Relaxed structures from a DFT study of an adlayer of cod on Pt(111)

They can include metastable forms and reference structures, such as a clean host or a free molecule. Learned potentials proposed many of the starting structures, and made any amorphous part.

A slab (C48H72Pt100), relaxed in rev-vdW-DF2 with the first 50 atoms held:
220
Lattice="13.9799 0 0 -6.99 12.107 0 0 0 27.5" pbc="T T F"
Pt 0 0 6
Pt 2.796 0 6
Pt 5.592 0 6
Pt 8.388 0 6
Pt 11.184 0 6
Pt -1.398 2.421 6
Pt 1.398 2.421 6
Pt 4.194 2.421 6
Pt 6.99 2.421 6
Pt 9.786 2.421 6
Pt -2.796 4.843 6
Pt 0 4.843 6
Pt 2.796 4.843 6
Pt 5.592 4.843 6
Pt 8.388 4.843 6
Pt -4.194 7.264 6
Pt -1.398 7.264 6
Pt 1.398 7.264 6
Pt 4.194 7.264 6
Pt 6.99 7.264 6
Pt -5.592 9.686 6
Pt -2.796 9.686 6
Pt 0 9.686 6
Pt 2.796 9.686 6
Pt 5.592 9.686 6
Pt 0 1.614 8.283
Pt 2.796 1.614 8.283
Pt 5.592 1.614 8.283
Pt 8.388 1.614 8.283
Pt 11.184 1.614 8.283
Pt -1.398 4.036 8.283
Pt 1.398 4.036 8.283
Pt 4.194 4.036 8.283
Pt 6.99 4.036 8.283
Pt 9.786 4.036 8.283
Pt -2.796 6.457 8.283
Pt 0 6.457 8.283
Pt 2.796 6.457 8.283
Pt 5.592 6.457 8.283
Pt 8.388 6.457 8.283
Pt -4.194 8.878 8.283
Pt -1.398 8.878 8.283
Pt 1.398 8.878 8.283
Pt 4.194 8.878 8.283
Pt 6.99 8.878 8.283
Pt -5.592 11.3 8.283
Pt -2.796 11.3 8.283
Pt 0 11.3 8.283
Pt 2.796 11.3 8.283
Pt 5.592 11.3 8.283
Pt 1.417 0.778 10.531
Pt 7.008 0.805 10.512
Pt 12.559 0.777 10.542
Pt -0.017 3.248 10.53
Pt 2.807 3.221 10.529
Pt 1.391 5.65 10.509
Pt -1.409 5.663 10.543
Pt 4.215 5.683 10.54
Pt 2.838 8.087 10.54
Pt 8.41 8.08 10.54
Pt 7.007 10.478 10.52
Pt 4.2 0.818 10.554
Pt 9.781 0.813 10.551
Pt 5.572 3.211 10.564
Pt 8.411 3.25 10.627
Pt 11.161 3.215 10.553
Pt 7.015 5.639 10.555
Pt 9.775 5.657 10.553
Pt -2.751 8.099 10.614
Pt -0.017 8.085 10.579
Pt 5.629 8.063 10.584
Pt 1.408 10.434 10.623
Pt -4.116 10.509 10.628
Pt -1.369 10.484 10.579
Pt 4.158 10.498 10.621
Pt 1.419 7.259 12.712
Pt 5.594 0.043 12.777
Pt -1.392 2.411 12.799
Pt 1.352 2.427 12.753
Pt 7.001 2.424 12.817
Pt 2.812 4.843 12.761
Pt 5.598 4.827 12.788
Pt 11.161 4.801 12.785
Pt -4.117 7.303 12.79
Pt -5.532 9.728 12.813
Pt 5.634 9.71 12.815
Pt 1.394 12.069 12.776
Pt 6.988 12.103 12.79
Pt 0.031 4.816 12.913
Pt 4.253 7.263 12.931
Pt 7.066 7.282 12.934
Pt 11.161 0.009 12.977
Pt 2.799 0.074 12.996
Pt 9.793 2.392 13.035
Pt 4.153 2.452 13.01
Pt 8.379 4.877 13.039
Pt -1.337 7.145 13.013
Pt 2.815 9.573 13.134
Pt -2.738 9.722 13.113
Pt -0.023 9.708 13.052
C 10.819 0.494 15.013
C 2.985 0.729 15.003
C 9.942 1.714 15.04
C 3.511 2.13 15.013
C 0.071 5.367 14.95
C 8.094 5.553 15.037
C -0.985 6.423 15.026
C 7.375 6.872 14.973
C 3.969 7.573 14.988
H -2.722 5.164 15.103
H 3.025 5.617 15.1
H 1.065 5.826 15.066
H 1.875 8.072 15.126
C 2.858 8.573 15.057
C -2.012 9.484 15.117
C -0.568 9.896 15.102
H 8.887 1.421 15.192
H 2.699 2.858 15.176
H -2.099 8.402 15.172
H 0.599 11.705 15.164
H 3.221 11.722 15.23
H 3.788 0.051 15.282
H 6.394 4.289 15.296
H 6.332 6.747 15.287
H 4.901 8.054 15.331
H 7.613 8.994 15.32
H 0.592 3.334 15.396
H 9.125 5.685 15.395
H -5.712 11.587 15.42
H 5.743 11.737 15.387
H -1.107 11.952 15.391
H 5.627 2.04 15.534
H -3.04 6.839 15.5
H -0.566 7.335 15.476
H 0.094 9.129 15.544
H 0.95 1.208 15.551
H 4.71 5.646 15.566
H 9.093 8.052 15.558
H 12.708 1.36 15.681
C -2.308 6.032 15.661
C 3.772 6.216 15.661
C 8.002 8.04 15.725
C -0.282 11.276 15.678
C 1.702 0.434 15.779
C 12.117 0.439 15.813
H -1.063 3.741 15.77
H 9.823 3.735 15.783
C -0.041 4.13 15.822
C 7.331 4.506 15.833
H 11.399 2.984 15.947
H 7.876 3.553 15.87
H -3.953 10.039 15.86
H 2.265 10.428 15.919
C 4.68 2.414 15.959
C 10.324 2.793 16.026
H 4.782 3.506 16.039
C 2.994 9.634 16.13
H 4.004 10.067 16.066
C -2.905 10.074 16.19
H -2.657 11.121 16.375
C 3.314 6.258 17.137
H 2.267 6.597 17.146
C -2.267 5.67 17.176
H 6.142 5.714 17.164
C 7.675 8.014 17.242
C 0.026 11.384 17.19
C 11.911 0.128 17.338
C 1.869 0.306 17.322
H 4.55 0.722 17.323
H 1.509 4.2 17.314
C 0.42 4.333 17.289
H -2.246 4.577 17.276
C 6.962 4.99 17.263
H 6.579 7.925 17.344
H 1.118 11.285 17.302
C 4.524 1.821 17.382
H -2.825 8.264 17.383
H 6.829 0.327 17.488
H 9.469 1.386 17.465
C 9.974 2.369 17.494
H 3.317 5.22 17.509
C -2.784 9.357 17.534
H -4.318 11.692 17.534
H 3.909 11.814 17.469
H -3.218 5.994 17.62
H 1.806 8.566 17.606
C 2.734 9.166 17.587
H 5.619 11.433 17.623
H 7.943 8.999 17.66
H -6.049 11.954 17.703
H 6.559 4.129 17.824
H 9.242 3.074 17.911
H 0.01 3.482 17.863
H 5.413 2.12 17.964
C 0.074 5.608 18.004
C 8.072 5.632 18.042
C -1.113 6.221 17.956
C 8.371 6.94 18.032
C 4.125 7.129 18.044
C 2.123 1.583 18.07
C 3.283 2.25 18.101
H -3.693 9.583 18.127
C 3.87 8.43 18.229
H 2.523 10.066 18.187
C 12.072 1.285 18.283
C -0.549 10.498 18.267
C 11.183 2.283 18.38
C -1.616 9.697 18.41
H -1.248 7.147 18.519
H 1.277 1.996 18.624
H 0.855 6.036 18.642
H 4.97 6.678 18.574
H 9.216 7.27 18.645
H 3.339 3.181 18.677
H 8.694 4.975 18.659
H 12.955 1.292 18.93
H 4.528 9.012 18.883
H 11.359 3.092 19.097
H 0.081 10.548 19.164
H -1.686 9.215 19.394

A slab (C56H84Pt100), relaxed in rev-vdW-DF2 with the first 50 atoms held:
240
Lattice="13.9799 0 0 -6.99 12.107 0 0 0 27.5" pbc="T T F"
Pt 0 0 6
Pt 2.796 0 6
Pt 5.592 0 6
Pt 8.388 0 6
Pt 11.184 0 6
Pt -1.398 2.421 6
Pt 1.398 2.421 6
Pt 4.194 2.421 6
Pt 6.99 2.421 6
Pt 9.786 2.421 6
Pt -2.796 4.843 6
Pt 0 4.843 6
Pt 2.796 4.843 6
Pt 5.592 4.843 6
Pt 8.388 4.843 6
Pt -4.194 7.264 6
Pt -1.398 7.264 6
Pt 1.398 7.264 6
Pt 4.194 7.264 6
Pt 6.99 7.264 6
Pt -5.592 9.686 6
Pt -2.796 9.686 6
Pt 0 9.686 6
Pt 2.796 9.686 6
Pt 5.592 9.686 6
Pt 0 1.614 8.283
Pt 2.796 1.614 8.283
Pt 5.592 1.614 8.283
Pt 8.388 1.614 8.283
Pt 11.184 1.614 8.283
Pt -1.398 4.036 8.283
Pt 1.398 4.036 8.283
Pt 4.194 4.036 8.283
Pt 6.99 4.036 8.283
Pt 9.786 4.036 8.283
Pt -2.796 6.457 8.283
Pt 0 6.457 8.283
Pt 2.796 6.457 8.283
Pt 5.592 6.457 8.283
Pt 8.388 6.457 8.283
Pt -4.194 8.878 8.283
Pt -1.398 8.878 8.283
Pt 1.398 8.878 8.283
Pt 4.194 8.878 8.283
Pt 6.99 8.878 8.283
Pt -5.592 11.3 8.283
Pt -2.796 11.3 8.283
Pt 0 11.3 8.283
Pt 2.796 11.3 8.283
Pt 5.592 11.3 8.283
Pt 9.793 0.847 10.525
Pt 7.005 0.853 10.527
Pt -0.01 3.203 10.55
Pt -1.437 5.637 10.541
Pt 1.404 5.615 10.528
Pt 4.178 5.615 10.522
Pt 2.79 8.092 10.527
Pt 5.629 8.067 10.531
Pt 8.396 8.102 10.548
Pt 1.381 10.481 10.537
Pt 4.192 10.477 10.533
Pt 1.384 0.825 10.567
Pt 4.204 0.837 10.556
Pt 12.601 0.785 10.551
Pt 2.768 3.179 10.61
Pt 5.598 3.194 10.619
Pt 8.354 3.277 10.644
Pt 11.124 3.263 10.592
Pt 9.751 5.626 10.601
Pt 6.995 5.655 10.562
Pt -2.778 8.072 10.567
Pt -0.031 8.055 10.58
Pt -4.16 10.494 10.552
Pt -1.361 10.469 10.593
Pt 7.059 10.508 10.621
Pt 2.768 0.09 12.742
Pt 1.414 7.198 12.742
Pt 4.187 7.275 12.749
Pt 9.786 7.256 12.732
Pt 1.386 12.089 12.74
Pt 5.636 0.019 12.764
Pt 12.427 2.456 12.776
Pt -0.05 4.802 12.768
Pt 5.558 4.85 12.772
Pt 5.609 9.693 12.788
Pt 4.194 12.097 12.781
Pt 2.766 4.785 12.882
Pt 6.989 7.314 12.904
Pt -2.725 9.743 12.899
Pt 2.807 9.715 12.925
Pt 9.724 2.396 12.966
Pt -1.383 7.206 12.964
Pt 6.998 12.036 13.01
Pt 7.014 2.388 13.095
Pt 4.184 2.485 13.063
Pt 11.123 4.878 13.089
Pt 0.079 9.618 13.065
Pt -5.487 9.676 13.098
Pt 1.111 2.354 13.164
Pt 8.27 4.945 13.195
H -3.827 12.017 14.778
C 2.837 4.33 14.932
C -3.194 9.965 14.931
C 2.272 10.025 14.948
H -0.951 2.165 14.979
C 9.224 2.33 14.999
C -1.574 6.673 14.996
C 7.142 7.006 14.966
H 5.02 7.346 15.005
H -4.348 8.213 14.975
C -4.521 9.307 14.999
C 0.934 9.374 15.008
C 0.19 0.36 15.061
C 0.103 1.844 15.125
C 7.74 2.187 15.105
C 3.614 3.055 15.052
H 9.487 3.384 15.125
H 1.763 4.168 15.052
C -2.631 5.614 15.08
C 7.453 5.558 15.133
H 1.141 8.303 15.091
H 2.221 11.114 15.068
H -2.117 11.781 15.052
H 2.953 2.183 15.161
H 6.533 4.949 15.164
H 10.368 6.086 15.198
H 1.211 0.05 15.323
H 0.007 5.275 15.339
H 2.875 6.425 15.254
H 0.552 6.904 15.268
H 8.024 7.564 15.274
H -1.965 7.623 15.385
H -2.421 9.358 15.415
H 4.329 9.753 15.366
H 6.222 10.604 15.396
C -3.101 11.405 15.378
H 6.298 0.653 15.496
H 7.282 3.113 15.477
H 5.98 8.69 15.55
H 11.144 1.625 15.635
C 5.907 7.596 15.617
H 5.146 11.968 15.628
C 3.275 5.524 15.744
H 4.36 5.61 15.679
C -0.265 6.296 15.658
H 3.339 8.339 15.726
H -0.666 10.639 15.716
H 7.929 0.153 15.79
C 3.376 9.435 15.806
C 6.168 11.614 15.825
H 9.889 0.426 15.858
C 7.248 1 15.918
C 10.093 1.5 15.928
H 5.278 2.109 15.938
H 10.997 3.645 15.868
C 4.678 2.997 16.131
H 5.36 3.853 16.063
H -1.362 4.187 16.051
C -2.398 4.527 16.118
H 7.626 9.272 16.134
C -0.089 9.774 16.061
H 1.756 2.703 16.197
H 8.915 4.38 16.204
H -0.799 8.944 16.169
C -5.337 9.665 16.219
C 0.681 2.592 16.326
H 0.274 3.612 16.309
C 8.339 5.295 16.349
H -5.434 10.743 16.283
H 9.07 6.111 16.435
C -3.324 11.831 16.847
H 2.624 0.061 16.974
H 4.261 0.628 16.971
H 5.423 6.069 17.02
C 5.59 7.149 17.051
C 2.771 5.545 17.225
C -0.284 6.408 17.217
H 9.265 2.904 17.346
H 1.91 4.86 17.301
H 4.622 7.594 17.319
C 3.395 9.852 17.302
H 1.119 11.017 17.316
C 7.019 1.309 17.439
C 9.916 2.018 17.395
H 2.374 6.55 17.404
H -4.546 8.023 17.36
H 3.133 10.921 17.379
C 6.424 11.515 17.357
H 3.011 2.734 17.523
H 0.592 6.986 17.518
C -4.755 9.093 17.522
C 0.457 10.155 17.451
H 6.905 2.403 17.553
C 4.094 2.903 17.587
H 6.642 4.679 17.586
C -2.727 4.896 17.606
H 4.433 9.769 17.647
H -6.477 11.581 17.554
H 6.05 0.879 17.72
H 10.889 2.365 17.745
C 7.625 5.157 17.727
H -0.158 5.4 17.651
H 6.128 10.511 17.694
C 0.572 2.067 17.785
C -1.493 7.031 17.836
H 1.266 1.217 17.895
H 10.248 4.549 17.854
C -2.976 10.878 17.948
C -2.609 6.325 18.027
H -0.408 10.513 18.028
H 4.494 2.013 18.083
C 6.569 7.38 18.148
C 12.714 0.449 18.16
H -2.047 4.291 18.235
H -1.443 8.073 18.158
C 2.532 9.04 18.221
C -3.581 9.716 18.203
C -0.76 1.674 18.334
H 8.209 4.455 18.347
C 3.728 5.239 18.34
H 8.414 9.093 18.27
C 1.2 9.152 18.271
C 9.318 1.121 18.43
H 0.996 2.874 18.409
C 8.016 0.833 18.459
C 4.335 4.062 18.502
C 7.469 6.448 18.481
H -3.463 6.773 18.541
H 11.749 0.183 18.592
H -2.183 11.195 18.633
H 6.511 8.314 18.718
H -1.305 2.41 18.932
H 3.034 8.326 18.883
H 0.638 8.543 18.985
H 3.935 6.04 19.058
H -3.236 9.153 19.079
H 9.956 0.747 19.235
H 7.629 0.223 19.281
H 5.02 3.92 19.344
H 8.161 6.632 19.309

A slab (C56H84Pt100), relaxed in rev-vdW-DF2 with the first 50 atoms held:
240
Lattice="13.9799 0 0 -6.99 12.107 0 0 0 27.5" pbc="T T F"
Pt 0 0 6
Pt 2.796 0 6
Pt 5.592 0 6
Pt 8.388 0 6
Pt 11.184 0 6
Pt -1.398 2.421 6
Pt 1.398 2.421 6
Pt 4.194 2.421 6
Pt 6.99 2.421 6
Pt 9.786 2.421 6
Pt -2.796 4.843 6
Pt 0 4.843 6
Pt 2.796 4.843 6
Pt 5.592 4.843 6
Pt 8.388 4.843 6
Pt -4.194 7.264 6
Pt -1.398 7.264 6
Pt 1.398 7.264 6
Pt 4.194 7.264 6
Pt 6.99 7.264 6
Pt -5.592 9.686 6
Pt -2.796 9.686 6
Pt 0 9.686 6
Pt 2.796 9.686 6
Pt 5.592 9.686 6
Pt 0 1.614 8.283
Pt 2.796 1.614 8.283
Pt 5.592 1.614 8.283
Pt 8.388 1.614 8.283
Pt 11.184 1.614 8.283
Pt -1.398 4.036 8.283
Pt 1.398 4.036 8.283
Pt 4.194 4.036 8.283
Pt 6.99 4.036 8.283
Pt 9.786 4.036 8.283
Pt -2.796 6.457 8.283
Pt 0 6.457 8.283
Pt 2.796 6.457 8.283
Pt 5.592 6.457 8.283
Pt 8.388 6.457 8.283
Pt -4.194 8.878 8.283
Pt -1.398 8.878 8.283
Pt 1.398 8.878 8.283
Pt 4.194 8.878 8.283
Pt 6.99 8.878 8.283
Pt -5.592 11.3 8.283
Pt -2.796 11.3 8.283
Pt 0 11.3 8.283
Pt 2.796 11.3 8.283
Pt 5.592 11.3 8.283
Pt 9.79 0.816 10.514
Pt 12.619 0.758 10.531
Pt 7.006 0.856 10.528
Pt 11.137 3.226 10.498
Pt 4.162 5.603 10.534
Pt 9.733 5.652 10.53
Pt 5.625 8.049 10.536
Pt 2.782 8.07 10.541
Pt 4.194 10.441 10.53
Pt -4.149 10.487 10.549
Pt 1.388 10.465 10.547
Pt 1.381 0.837 10.564
Pt 4.202 0.84 10.552
Pt 0.015 3.249 10.605
Pt 2.769 3.186 10.629
Pt 5.594 3.195 10.627
Pt 8.339 3.283 10.601
Pt 1.395 5.609 10.583
Pt -1.387 5.66 10.551
Pt 6.974 5.659 10.562
Pt -2.742 8.064 10.593
Pt -0.011 8.063 10.608
Pt 8.407 8.103 10.565
Pt -1.347 10.477 10.588
Pt 7.067 10.487 10.618
Pt 2.781 0.086 12.731
Pt 12.452 2.42 12.691
Pt 11.094 4.863 12.737
Pt 1.388 12.073 12.738
Pt 4.21 12.058 12.744
Pt 5.649 0.042 12.765
Pt 5.568 4.851 12.789
Pt 1.418 7.19 12.786
Pt 4.19 7.25 12.767
Pt -4.144 7.251 12.763
Pt 5.614 9.647 12.796
Pt 9.727 2.431 12.85
Pt 2.744 4.78 12.932
Pt 7.005 7.304 12.917
Pt -2.691 9.754 12.882
Pt -0.119 4.835 13.01
Pt 2.814 9.691 12.957
Pt 7.012 11.957 12.998
Pt 7.052 2.401 13.118
Pt 4.202 2.5 13.058
Pt 8.309 4.944 13.114
Pt -1.38 7.247 13.118
Pt 0.103 9.622 13.123
Pt -5.436 9.652 13.111
Pt 1.081 2.279 13.228
H 10.424 0.408 14.827
H -3.769 12.06 14.848
C 9.401 2.317 14.922
C -3.114 10.014 14.91
H -1.557 3.282 15.045
H 1.719 3.899 15.015
C 2.753 4.251 14.964
H 11.296 4.588 15.027
C -0.645 5.205 15.046
C 7.221 6.955 14.966
H 5.08 7.102 15.048
H -4.262 8.245 14.954
C -4.429 9.337 15.01
C 2.327 9.922 15.008
H -2.042 11.83 14.968
C 0.262 0.103 15.073
H -0.846 1.861 15.069
C 7.921 2.242 15.096
C 3.68 3.084 15.057
C 7.66 5.536 15.088
C -1.012 6.65 15.147
C 0.949 9.366 15.076
C 0.205 1.577 15.17
H 3.133 2.139 15.194
H 9.766 3.317 15.165
H 6.792 4.871 15.213
H 1.07 8.278 15.183
H 2.349 11.004 15.185
H 8.048 7.597 15.265
H -2.297 9.42 15.328
H -5.714 11.857 15.273
H 11.357 1.746 15.439
H 2.322 6.279 15.407
H -0.129 7.239 15.405
H 4.365 9.552 15.433
H 6.217 10.391 15.38
C -2.998 11.445 15.376
C 10.358 1.298 15.495
H 7.536 3.195 15.476
C -1.736 4.255 15.5
H 0.319 5.014 15.535
H 6.368 0.843 15.597
H 3.341 8.127 15.583
H 5.212 11.792 15.631
H 7.962 0.194 15.747
C 5.951 7.384 15.669
H 5.938 8.482 15.7
C 3.398 9.201 15.811
H -0.487 10.828 15.775
C 6.21 11.39 15.841
C 7.381 1.1 15.937
H 5.507 2.405 15.87
C 2.913 5.466 15.861
H 3.949 5.809 15.852
H -2.943 6.205 15.928
H -2.619 7.903 15.858
H 5.291 4.137 16.027
H 9.338 4.504 16.02
C 4.771 3.173 16.096
C -2.159 6.943 16.093
C -0.029 9.894 16.119
H 1.878 2.394 16.224
C 8.682 5.357 16.209
H 9.32 6.248 16.222
H -0.84 9.163 16.207
H 7.739 9.307 16.169
C -5.209 9.662 16.26
C 0.809 2.258 16.389
H -5.253 10.741 16.386
H 0.378 3.263 16.456
C 10.145 0.755 16.912
C -3.063 11.842 16.873
H 2.434 12.046 16.864
H 2.966 0.242 17.049
H 4.676 0.524 16.997
C -1.973 4.051 17.031
H 5.684 5.71 16.987
C 5.719 6.803 17.07
H 11.095 0.295 17.192
H 11.976 2.968 17.216
H 11.002 4.428 17.288
C 2.395 5.276 17.328
C 7.259 1.464 17.441
H 1.749 4.387 17.357
H 4.711 7.101 17.387
H -4.417 7.991 17.391
C 3.411 9.392 17.353
C 6.389 11.182 17.385
H 6.539 2.288 17.5
H 3.165 2.644 17.471
C -4.635 9.058 17.549
C 0.528 10.139 17.541
H 1.284 10.934 17.507
C 4.214 2.956 17.551
H 7.235 4.468 17.575
C 8.111 5.138 17.641
H 1.734 6.121 17.554
C -1.8 7.02 17.6
H 5.929 10.215 17.625
H 3.328 10.461 17.588
H 7.454 11.061 17.616
H 4.41 9.09 17.696
H 1.362 0.688 17.77
C 0.767 1.615 17.801
H -1.38 8.013 17.804
H 6.768 0.624 17.967
C 9.72 1.673 18.005
H 4.726 2.108 18.02
C -0.982 4.672 17.966
C -2.842 10.852 17.979
C 6.7 7.151 18.136
C 2.4 8.619 18.142
H -0.305 10.53 18.14
H 8.872 4.581 18.204
C -0.907 5.983 18.203
H -2.761 6.999 18.152
C 1.109 8.949 18.23
C -3.486 9.711 18.242
C 12.851 0.117 18.324
C 8.434 1.923 18.252
H 8.523 9.041 18.287
H 1.34 2.306 18.447
C 3.435 5.149 18.404
C 7.762 6.384 18.404
C -0.524 1.299 18.485
H -0.29 4.014 18.496
C 4.278 4.118 18.493
H 10.487 2.096 18.661
H 2.762 7.751 18.696
H 6.526 8.061 18.722
H -2.094 11.158 18.717
H -0.167 6.333 18.93
H 0.446 8.345 18.853
H 4.986 11.981 18.933
H 8.172 2.533 19.124
H 3.521 5.957 19.138
H -0.921 2.017 19.208
H 8.45 6.681 19.202
H -3.181 9.184 19.155
H 5.038 4.106 19.282

A slab (C56H84Pt100), relaxed in rev-vdW-DF2 with the first 50 atoms held:
240
Lattice="13.9799 0 0 -6.99 12.107 0 0 0 27.5" pbc="T T F"
Pt 0 0 6
Pt 2.796 0 6
Pt 5.592 0 6
Pt 8.388 0 6
Pt 11.184 0 6
Pt -1.398 2.421 6
Pt 1.398 2.421 6
Pt 4.194 2.421 6
Pt 6.99 2.421 6
Pt 9.786 2.421 6
Pt -2.796 4.843 6
Pt 0 4.843 6
Pt 2.796 4.843 6
Pt 5.592 4.843 6
Pt 8.388 4.843 6
Pt -4.194 7.264 6
Pt -1.398 7.264 6
Pt 1.398 7.264 6
Pt 4.194 7.264 6
Pt 6.99 7.264 6
Pt -5.592 9.686 6
Pt -2.796 9.686 6
Pt 0 9.686 6
Pt 2.796 9.686 6
Pt 5.592 9.686 6
Pt 0 1.614 8.283
Pt 2.796 1.614 8.283
Pt 5.592 1.614 8.283
Pt 8.388 1.614 8.283
Pt 11.184 1.614 8.283
Pt -1.398 4.036 8.283
Pt 1.398 4.036 8.283
Pt 4.194 4.036 8.283
Pt 6.99 4.036 8.283
Pt 9.786 4.036 8.283
Pt -2.796 6.457 8.283
Pt 0 6.457 8.283
Pt 2.796 6.457 8.283
Pt 5.592 6.457 8.283
Pt 8.388 6.457 8.283
Pt -4.194 8.878 8.283
Pt -1.398 8.878 8.283
Pt 1.398 8.878 8.283
Pt 4.194 8.878 8.283
Pt 6.99 8.878 8.283
Pt -5.592 11.3 8.283
Pt -2.796 11.3 8.283
Pt 0 11.3 8.283
Pt 2.796 11.3 8.283
Pt 5.592 11.3 8.283
Pt 1.382 0.843 10.549
Pt 4.206 0.847 10.548
Pt 9.787 0.824 10.529
Pt 12.606 0.766 10.528
Pt 7.011 0.858 10.532
Pt 11.124 3.221 10.516
Pt 4.163 5.599 10.533
Pt 9.728 5.649 10.533
Pt -1.406 5.653 10.549
Pt 5.622 8.047 10.529
Pt 2.784 8.075 10.532
Pt -4.154 10.493 10.547
Pt 1.389 10.48 10.54
Pt 4.193 10.456 10.531
Pt 0.001 3.244 10.607
Pt 2.769 3.185 10.632
Pt 5.603 3.194 10.63
Pt 1.391 5.602 10.572
Pt 6.978 5.646 10.56
Pt -2.752 8.071 10.598
Pt -0.015 8.057 10.582
Pt 8.405 8.1 10.56
Pt -1.356 10.477 10.591
Pt 7.062 10.487 10.599
Pt 8.36 3.271 10.653
Pt 2.773 0.113 12.719
Pt 12.44 2.422 12.71
Pt 11.064 4.846 12.748
Pt 5.646 0.051 12.758
Pt 5.569 4.853 12.793
Pt 1.418 7.189 12.76
Pt 4.186 7.248 12.758
Pt -4.161 7.254 12.765
Pt 5.614 9.659 12.78
Pt 1.394 12.079 12.759
Pt 4.195 12.069 12.777
Pt 2.734 4.775 12.926
Pt 7 7.296 12.897
Pt 2.831 9.693 12.936
Pt -2.732 9.778 12.905
Pt 6.997 12.004 12.931
Pt 9.752 2.349 12.989
Pt -0.133 4.856 12.98
Pt 0.096 9.627 13.026
Pt 7.061 2.409 13.128
Pt 4.212 2.516 13.086
Pt 8.307 4.939 13.146
Pt -1.404 7.269 13.068
Pt -5.481 9.667 13.085
Pt 1.082 2.316 13.223
H 3.145 0.048 14.745
C -3.235 10.086 14.918
C 0.183 0.139 15.002
H -0.89 1.914 15.049
H 1.71 3.925 15.038
C 2.741 4.282 14.968
H 11.295 4.632 15.031
C -0.649 5.266 15
C 7.189 6.973 14.95
H 5.044 7.142 14.999
H -4.339 8.296 14.96
C -4.538 9.382 15.013
C 0.931 9.356 14.972
C 2.297 9.943 14.967
C 0.159 1.609 15.148
C 7.83 2.247 15.135
C 9.325 2.346 15.054
C 3.674 3.123 15.087
H -1.558 3.329 15.067
C 7.632 5.558 15.112
C -1.042 6.704 15.096
H 1.077 8.271 15.088
H 2.296 11.03 15.13
H -2.143 11.891 15.063
H 3.125 2.181 15.221
H 9.644 3.385 15.17
H 6.768 4.89 15.235
H 8.015 7.616 15.243
H 6.114 10.431 15.243
H -5.814 11.856 15.231
H 2.335 6.331 15.33
H 6.331 0.759 15.434
H -0.172 7.304 15.366
H -2.427 9.52 15.388
C -3.141 11.528 15.358
H 5.091 11.844 15.422
H 7.396 3.182 15.51
C -1.719 4.321 15.486
H 0.321 5.095 15.488
H 4.315 9.586 15.495
H -0.591 10.769 15.534
C 5.913 7.439 15.618
H 5.909 8.537 15.596
H -2.686 7.938 15.735
H 3.277 8.174 15.686
C 6.079 11.437 15.692
H 7.937 0.195 15.777
H 11.201 1.643 15.833
C 2.907 5.526 15.821
H 3.948 5.852 15.807
C 3.331 9.261 15.845
C 7.275 1.058 15.905
H -2.983 6.243 15.859
C -0.121 9.866 15.938
H 9.937 0.435 15.955
C 10.13 1.512 16.042
H 5.467 2.432 15.973
C -2.213 6.998 16.016
H -0.901 9.103 16
C 4.746 3.227 16.147
H 5.29 4.176 16.054
H 9.312 4.577 16.106
H 7.64 9.229 16.189
H 1.862 2.289 16.263
C 8.627 5.415 16.267
H 9.249 6.319 16.293
C -5.34 9.67 16.263
C 0.777 2.254 16.384
H 0.437 3.296 16.41
H -5.487 10.737 16.366
C -3.408 11.949 16.819
H 2.52 0.094 16.92
H 4.104 0.793 16.95
C -1.889 4.185 17.025
H 5.575 5.832 16.994
C 5.651 6.925 17.039
H 12.138 3.114 17.232
C 6.188 11.278 17.235
H 1.717 4.521 17.34
H 11.078 4.52 17.303
C 2.372 5.403 17.287
H 4.651 7.275 17.332
H 1.119 10.991 17.274
C 6.975 1.32 17.422
H 9.166 2.884 17.416
H -4.465 8.077 17.441
C 3.255 9.574 17.364
C 0.363 10.202 17.354
C 9.83 2.011 17.502
H 3.11 2.778 17.527
H 1.719 6.264 17.475
C -1.882 7.133 17.528
H 5.742 10.31 17.494
H 3.103 10.661 17.49
H 7.242 11.198 17.526
H 5.982 0.905 17.631
H 6.884 2.411 17.569
C 4.165 3.079 17.604
H 7.109 4.568 17.591
C -4.716 9.142 17.566
C 8.002 5.212 17.682
H -1.548 8.161 17.719
C 0.595 1.667 17.817
H 4.242 9.353 17.791
H 1.182 0.739 17.894
H 10.754 2.38 17.945
C -0.907 4.865 17.922
H -0.497 10.636 17.88
C -3.018 11.028 17.934
C 12.561 0.244 18.064
H 4.673 2.251 18.11
C -0.912 6.179 18.149
H -2.844 7.039 18.071
C 6.628 7.268 18.109
C 2.242 8.817 18.168
C 0.935 9.096 18.168
C -3.57 9.845 18.221
C -0.779 1.387 18.339
H 8.724 4.644 18.29
H 8.455 9.126 18.318
C 3.397 5.306 18.378
C 7.663 6.478 18.416
H 11.569 0.058 18.477
C 7.91 0.793 18.47
C 9.211 1.078 18.491
H 1.103 2.384 18.486
H -0.179 4.245 18.45
C 4.232 4.272 18.507
H -2.237 11.389 18.612
H 6.469 8.194 18.675
H 2.616 8.013 18.808
H 0.266 8.529 18.817
H -0.192 6.586 18.863
H 12.739 2.122 19.004
H 3.483 6.14 19.082
H -3.19 9.323 19.107
H 8.342 6.774 19.223
H 7.484 0.161 19.255
H 9.831 0.681 19.299
H 4.985 4.277 19.302
